Relaxed surfaces of FeCo4Ga (P3m1)

Miller indices refer to the conventional cell with roughly a = 4.0 Å, c = 4.9 Å. A slab's termination, or an adsorbate's site, needn't be the most stable one. Unless it was free, the lattice is the bulk crystal's, which may come from another functional.

A (01-12) slab (24 Co, 6 Fe and 6 Ga atoms, net moment 59.6 μB), relaxed in r2SCAN with the first 12 atoms held:
36
Lattice="4.0151 0 0 0 8.5195 0 0 0 24.251" pbc="T T F"
Co 0 1.408 11.14
Fe 2.008 2.855 11.102
Ga 2.008 5.671 11.136
Co 0 7.125 11.087
Co 2.008 8.514 11.13
Co 0 4.237 11.155
Co 2.008 1.444 13.096
Co 0 2.833 13.138
Co 2.008 4.246 13.148
Fe 0 5.693 13.11
Ga 0 8.509 13.144
Co 2.008 7.075 13.164
Ga 2.008 0.041 6.95
Co 0 1.48 7.147
Fe 2.008 5.689 7.099
Co 2.008 2.832 7.231
Co 0 4.257 7.189
Co 0 7.081 7.193
Fe 0 0.029 9.071
Ga 0 2.825 9.146
Co 2.008 4.316 9.089
Co 0 5.686 9.088
Co 2.008 7.099 9.108
Co 2.008 1.364 9.165
Co 0 4.293 15.128
Co 0 7.035 15.142
Fe 2.008 8.515 15.142
Co 0 1.408 15.159
Ga 2.008 2.822 15.157
Co 2.008 5.676 15.169
Co 2.008 1.334 17.125
Fe 0 2.827 17.094
Co 2.008 4.278 17.085
Co 2.008 7.153 17.061
Co 0 8.488 17.056
Ga 0 5.695 17.34

A (0001) slab (12 Co, 3 Fe and 3 Ga atoms, net moment 29.8 μB), relaxed in r2SCAN with the first 6 atoms held:
18
Lattice="4.0151 0 0 -2.0075 3.4772 0 0 0 28.0239" pbc="T T F"
Co 0 0 11.991
Co 0 2.318 12.759
Co 2.008 1.159 13.567
Fe 0 0 14.434
Co 0 2.318 15.188
Ga 2.008 1.159 16.033
Co 0 0 7.203
Co 0 2.318 7.909
Co 2.008 1.159 8.496
Fe 0 0 9.51
Co 0 2.318 10.303
Ga 2.008 1.159 11.077
Co 0 0 16.958
Co 0 2.318 17.678
Co 2.008 1.159 18.465
Fe 0 0 19.533
Co 0 2.318 19.972
Ga 2.008 1.159 20.879

A (11-20) slab (24 Co, 6 Fe and 6 Ga atoms, net moment 59.2 μB), relaxed in r2SCAN:
36
Lattice="4.9212 0 0 0 6.9544 0 0 0 24.1777" pbc="T T F"
Ga 1.663 2.327 6.9
Co 0.761 4.638 7.114
Fe 0.027 6.953 7.107
Co 4.115 2.347 7.157
Co 3.235 4.626 7.172
Co 2.499 6.935 7.156
Co 3.27 1.176 9.04
Co 0.799 1.164 9.062
Fe 0.027 3.477 9.068
Co 2.498 3.451 9.109
Ga 1.629 5.778 9.096
Co 4.092 5.811 9.099
Fe 0.034 0.008 11.077
Co 2.521 0.004 11.082
Ga 1.62 2.311 11.094
Co 4.08 2.318 11.097
Co 0.774 4.632 11.09
Co 3.265 4.633 11.088
Co 0.774 1.154 13.087
Co 3.265 1.156 13.09
Fe 0.034 3.485 13.1
Co 2.521 3.481 13.096
Ga 1.62 5.788 13.084
Co 4.08 5.796 13.081
Fe 0.027 0 15.11
Ga 1.629 2.301 15.081
Co 4.092 2.334 15.079
Co 0.799 4.641 15.116
Co 3.27 4.653 15.138
Co 2.498 6.928 15.069
Co 3.235 1.149 17.005
Co 2.499 3.458 17.022
Co 4.115 5.824 17.02
Co 0.761 1.161 17.063
Fe 0.027 3.475 17.071
Ga 1.663 5.804 17.277

A (01-11) slab (16 Co, 4 Fe and 4 Ga atoms, net moment 39.8 μB), relaxed in r2SCAN with the first 10 atoms held:
24
Lattice="4.0151 0 0 -2.0075 6.0257 0 0 0 25.053" pbc="T T F"
Co 0 3.315 10.421
Ga 2.008 4.673 10.881
Co 2.008 0.035 11.32
Co 0 1.331 11.823
Co 2.008 2.659 12.303
Fe 0 4.036 12.75
Co 2.008 5.321 13.261
Ga 2.008 0.654 13.72
Co 0 2.041 14.159
Co 2.008 3.337 14.663
Fe 0 0.109 7.243
Co 2.008 1.339 7.736
Ga 0 2.776 7.892
Co 2.008 4.065 8.522
Co 0 5.298 8.878
Co 0 0.673 9.486
Fe 2.008 2.033 9.952
Co 0 4.617 15.073
Fe 0 0.029 15.587
Co 2.008 1.363 16.116
Ga 0 2.672 16.727
Co 2.008 4.082 16.897
Co 0 5.328 17.311
Co 0 0.428 17.868
